Relaxed structures: Pm-3m SmRh(100) on I4/mcm Mo2B(001)

5 cells of SmRh(100) on 2 of Mo2B(001), with [02-1] along [1-10]; the film is strained by +0.9% and +0.9% in the plane and −0.7% along its normal. The learned potential PET-MAD placed the film on the substrate, for up to three pairs of terminations. DFT then relaxed up to 6 Å on each side of the interface, with the rest of the substrate held and the rest of the film rigid, and the same atoms of each slab alone.

The interface (20 B, 40 Mo, 20 Rh and 20 Sm atoms), relaxed in r2SCAN+rVV10:
100
Lattice="5.5335 5.5335 0 -5.5335 5.5335 0 0 0 38.4" pbc="T T F"
B -2.768 8.297 7.491
B 2.766 8.297 7.491
Mo -0.947 1.792 8.205
Mo 0.943 3.737 8.203
Mo -1.795 4.586 8.203
Mo 3.739 4.586 8.203
Mo -3.74 6.477 8.203
Mo 1.793 6.477 8.203
Mo -0.947 7.325 8.205
Mo 0.943 9.271 8.203
B -2.766 2.766 9.274
B -2.766 8.3 9.274
B -0.001 0 9.393
B -0.001 5.533 9.393
Mo 0.96 1.835 10.517
Mo -0.961 3.7 10.516
Mo -3.701 4.572 10.515
Mo 1.832 4.572 10.515
Mo -1.835 6.492 10.516
Mo 3.699 6.492 10.516
Mo 0.96 7.369 10.517
Mo -0.961 9.234 10.516
B 0.001 0 11.663
B 0.001 5.533 11.663
B -2.766 2.766 11.778
B -2.766 8.3 11.778
Mo -0.94 1.827 12.906
Mo 0.94 3.706 12.906
Mo -1.827 4.594 12.906
Mo 3.706 4.594 12.906
Mo -3.706 6.473 12.906
Mo 1.827 6.473 12.906
Mo -0.94 7.361 12.906
Mo 0.94 9.24 12.906
B -2.767 2.767 13.97
B 2.767 2.767 13.97
B 0 0 14.197
B 0 5.534 14.219
Mo 0.962 1.859 15.273
Mo -0.974 3.667 15.284
Mo -3.675 4.572 15.272
Mo 1.866 4.559 15.285
Mo -1.867 6.508 15.284
Mo 3.675 6.496 15.273
Mo 0.974 7.4 15.284
Mo -0.962 9.209 15.272
B 0 5.534 16.29
B 0 0 16.363
B -2.767 2.768 16.654
B 2.767 2.767 16.654
Mo -0.874 1.82 17.601
Mo 0.879 3.771 17.65
Mo 3.714 4.66 17.6
Mo -3.715 6.407 17.601
Mo 1.762 6.413 17.649
Mo -0.878 7.296 17.65
Mo 0.873 9.248 17.6
Mo -1.763 4.655 17.65
B -2.767 2.767 18.56
B 2.767 2.767 18.561
Rh 0.004 5.533 19.581
Rh 0.915 2.011 19.732
Rh -3.526 4.617 19.732
Rh 3.52 6.449 19.732
Rh -0.916 9.057 19.732
Sm -1.188 3.356 20.943
Sm 2.178 4.346 20.947
Sm -2.178 6.718 20.941
Sm 1.185 7.712 20.945
Sm -0.002 0.001 21.396
Rh -0.001 5.534 22.726
Rh 1.117 2.268 22.819
Rh -3.268 4.416 22.819
Rh 3.265 6.653 22.819
Rh -1.12 8.8 22.819
Sm -0.002 0.001 24.457
Sm -1.109 3.321 24.457
Sm 2.211 4.428 24.457
Sm -2.215 6.641 24.457
Sm 1.105 7.748 24.457
Rh 1.105 2.215 26.178
Rh -3.322 4.428 26.178
Rh -0.002 5.535 26.178
Rh 3.318 6.641 26.178
Rh -1.109 8.855 26.178
Sm -0.001 0.005 27.795
Sm -1.108 3.325 27.795
Sm 2.212 4.432 27.795
Sm -2.215 6.646 27.795
Sm 1.106 7.752 27.795
Rh 1.1 2.213 29.561
Rh -3.327 4.427 29.561
Rh -0.007 5.533 29.561
Rh 3.313 6.64 29.561
Rh -1.113 8.854 29.561
Sm -1.115 3.325 31.061
Sm 2.205 4.432 31.061
Sm 5.525 5.538 31.061
Sm -2.221 6.645 31.061
Sm 1.099 7.752 31.061

The strained slab of Pm-3m SmRh(100) alone (20 Rh and 20 Sm atoms), relaxed in r2SCAN+rVV10:
40
Lattice="5.5335 5.5335 0 -5.5335 5.5335 0 0 0 25.6" pbc="T T F"
Rh 1.097 2.224 7.241
Rh -3.33 4.438 7.241
Rh -0.01 5.545 7.241
Rh 3.31 6.651 7.241
Rh -1.116 8.865 7.241
Sm -0.009 0.012 8.354
Sm -1.116 3.332 8.354
Sm 2.204 4.438 8.354
Sm -2.223 6.652 8.354
Sm 1.097 7.758 8.354
Rh 1.098 2.227 10.181
Rh -3.329 4.44 10.181
Rh -0.009 5.547 10.181
Rh 3.312 6.654 10.181
Rh -1.115 8.867 10.181
Sm -0.008 0.015 11.752
Sm -1.114 3.335 11.752
Sm 2.206 4.442 11.752
Sm -2.221 6.655 11.752
Sm 1.099 7.762 11.752
Rh 1.099 2.229 13.474
Rh -3.328 4.442 13.474
Rh -0.007 5.549 13.474
Rh 3.313 6.655 13.474
Rh -1.114 8.869 13.474
Sm -0.007 0.019 15.091
Sm -1.113 3.34 15.091
Sm 2.207 4.446 15.091
Sm -2.22 6.66 15.091
Sm 1.1 7.766 15.091
Rh 1.095 2.228 16.857
Rh -3.332 4.441 16.857
Rh -0.012 5.548 16.857
Rh 3.308 6.654 16.857
Rh -1.119 8.868 16.857
Sm -0.014 0.019 18.357
Sm -1.12 3.339 18.357
Sm 2.2 4.446 18.357
Sm -2.227 6.659 18.357
Sm 1.093 7.766 18.357

The interface (20 B, 40 Mo, 20 Rh and 20 Sm atoms), relaxed in r2SCAN+rVV10:
100
Lattice="5.5335 5.5335 0 -5.5335 5.5335 0 0 0 38.4" pbc="T T F"
B 0 -0.001 7.516
B 0 5.533 7.516
B -2.766 8.298 7.514
B 2.768 8.298 7.514
Mo -0.945 1.823 8.195
Mo 0.943 3.709 8.195
Mo -1.822 4.589 8.193
Mo 3.711 4.589 8.193
Mo -3.71 6.477 8.194
Mo 1.824 6.477 8.194
Mo -0.945 7.356 8.195
Mo 0.943 9.243 8.195
B 0 -0.001 9.36
B -2.765 2.766 9.362
B 0 5.533 9.36
B -2.765 8.3 9.362
Mo 0.946 1.821 10.534
Mo -0.947 3.715 10.534
Mo -3.715 4.586 10.534
Mo 1.819 4.586 10.534
Mo -1.82 6.479 10.534
Mo 3.714 6.479 10.534
Mo 0.946 7.354 10.534
Mo -0.947 9.248 10.534
B 0.001 0 11.732
B -2.766 2.766 11.727
B 0.001 5.534 11.732
B -2.766 8.299 11.727
Mo -0.908 1.821 12.909
Mo 0.914 3.723 12.91
Mo -1.821 4.626 12.909
Mo 3.723 4.62 12.91
Mo -3.722 6.447 12.91
Mo 1.821 6.441 12.909
Mo -0.914 7.344 12.91
Mo 0.908 9.246 12.909
B -2.767 2.767 13.998
B 2.767 2.767 13.956
B 0 0 14.237
B 0 5.533 14.238
Mo 0.981 1.876 15.296
Mo -0.957 3.665 15.271
Mo -3.665 4.577 15.271
Mo 1.876 4.553 15.296
Mo -1.875 6.514 15.296
Mo 3.665 6.491 15.271
Mo 0.957 7.402 15.271
Mo -0.98 9.192 15.296
B 0 0 16.317
B 0 5.533 16.316
B -2.767 2.767 16.572
B 2.767 2.767 16.757
Mo -0.859 1.855 17.567
Mo -1.855 4.674 17.566
Mo 1.854 6.392 17.567
Mo 0.86 9.213 17.567
Mo 0.863 3.836 17.655
Mo 3.835 4.673 17.656
Mo -3.836 6.397 17.655
Mo -0.862 7.232 17.655
Rh -2.764 8.299 19.295
Rh -0.739 3.684 19.682
Rh -3.681 4.798 19.682
Rh 3.681 6.275 19.682
Rh 0.738 7.388 19.682
Sm 0.607 1.605 20.931
Sm 1.602 4.929 20.93
Sm -1.601 6.142 20.933
Sm -0.607 9.469 20.932
Sm -2.768 2.77 21.282
Rh 2.767 2.77 22.675
Rh -0.518 3.892 22.771
Rh -3.888 5.02 22.771
Rh 3.888 6.055 22.771
Rh 0.517 7.182 22.771
Sm 0.553 1.664 24.419
Sm -2.767 2.771 24.419
Sm 1.66 4.984 24.419
Sm -1.66 6.091 24.419
Sm -0.553 9.411 24.419
Rh 2.767 2.771 26.14
Rh -0.553 3.877 26.14
Rh -3.874 4.984 26.14
Rh 3.873 6.091 26.14
Rh 0.553 7.197 26.14
Sm 0.557 1.665 27.757
Sm -2.763 2.771 27.757
Sm 1.664 4.985 27.757
Sm -1.656 6.091 27.757
Sm -0.549 9.412 27.757
Rh 2.765 2.766 29.523
Rh -0.555 3.873 29.523
Rh -3.875 4.979 29.523
Rh 3.872 6.086 29.523
Rh 0.552 7.193 29.523
Sm 0.557 1.658 31.023
Sm -2.763 2.765 31.023
Sm 1.664 4.978 31.023
Sm -1.657 6.085 31.023
Sm -0.55 9.405 31.023

The interface (20 B, 40 Mo, 20 Rh and 20 Sm atoms), relaxed in r2SCAN+rVV10:
100
Lattice="5.5335 5.5335 0 -5.5335 5.5335 0 0 0 36" pbc="T T F"
Mo 0.818 1.728 6.578
Mo -0.823 3.8 6.583
Mo -3.805 4.716 6.58
Mo 1.728 4.716 6.58
Mo -1.728 6.358 6.581
Mo 3.805 6.358 6.581
Mo 0.818 7.261 6.578
Mo -0.823 9.334 6.583
B 2.761 2.766 7.262
B 2.761 8.299 7.262
B -0.001 5.533 7.893
B 5.532 5.533 7.893
Mo -0.999 1.86 8.855
Mo 0.994 3.673 8.855
Mo -1.862 4.54 8.856
Mo 3.671 4.54 8.856
Mo -3.675 6.531 8.854
Mo 1.859 6.531 8.854
Mo -0.999 7.393 8.855
Mo 0.994 9.207 8.855
B -0.001 5.533 9.917
B 5.533 5.533 9.917
B -2.766 2.767 10.141
B -2.766 8.3 10.141
Mo 0.94 1.827 11.235
Mo -0.94 3.706 11.235
Mo -3.706 4.594 11.235
Mo 1.827 4.594 11.235
Mo -1.827 6.473 11.235
Mo 3.706 6.473 11.235
Mo 0.94 7.361 11.235
Mo -0.94 9.24 11.235
B -2.767 2.767 12.315
B 2.767 2.767 12.315
B 0 0 12.493
B 0 5.534 12.512
Mo -0.969 1.844 13.617
Mo 0.956 3.682 13.609
Mo -1.852 4.577 13.609
Mo 3.69 4.564 13.617
Mo -3.69 6.502 13.617
Mo 1.852 6.489 13.609
Mo -0.955 7.385 13.609
Mo 0.969 9.223 13.617
B 0 0 14.725
B 0 5.533 14.666
B -2.767 2.767 14.908
B 2.767 2.766 14.907
Mo -0.872 3.679 15.905
Mo 1.854 4.66 15.905
Mo -1.854 6.405 15.905
Mo 0.873 7.387 15.905
Mo 0.955 1.833 16.002
Mo -3.701 4.578 16.003
Mo 3.701 6.487 16.002
Mo -0.954 9.234 16.003
B 0 0 16.499
B -2.766 2.766 17.009
B 2.767 2.766 17.009
B 0 5.533 17.226
Rh 0.9 3.63 18.095
Rh -1.902 4.633 18.094
Rh 1.903 6.432 18.094
Rh -0.899 7.435 18.095
Rh 0.001 11.062 18.468
Sm -1.181 2.219 19.419
Sm 3.312 4.35 19.422
Sm -3.312 6.714 19.42
Sm 1.184 8.843 19.422
Sm 0 5.532 20.006
Rh 1.13 3.224 21.308
Rh -2.306 4.404 21.308
Rh 2.31 6.66 21.309
Rh -1.126 7.84 21.309
Rh -5.531 5.533 21.362
Sm -1.103 2.213 22.961
Sm 3.323 4.426 22.961
Sm 0.003 5.533 22.961
Sm -3.317 6.64 22.961
Sm 1.11 8.853 22.961
Rh 1.11 3.32 24.682
Rh -2.21 4.426 24.682
Rh -5.53 5.533 24.682
Rh 2.217 6.64 24.682
Rh -1.103 7.747 24.682
Sm -1.099 2.214 26.299
Sm 3.328 4.427 26.299
Sm 0.008 5.534 26.299
Sm -3.313 6.641 26.299
Sm 1.114 8.854 26.299
Rh 1.109 3.315 28.065
Rh -2.211 4.422 28.065
Rh 2.215 6.635 28.065
Rh -1.105 7.742 28.065
Rh 0.002 11.062 28.065
Sm -1.1 2.207 29.565
Sm 3.327 4.421 29.565
Sm 0.007 5.527 29.565
Sm -3.313 6.634 29.565
Sm 1.114 8.847 29.565
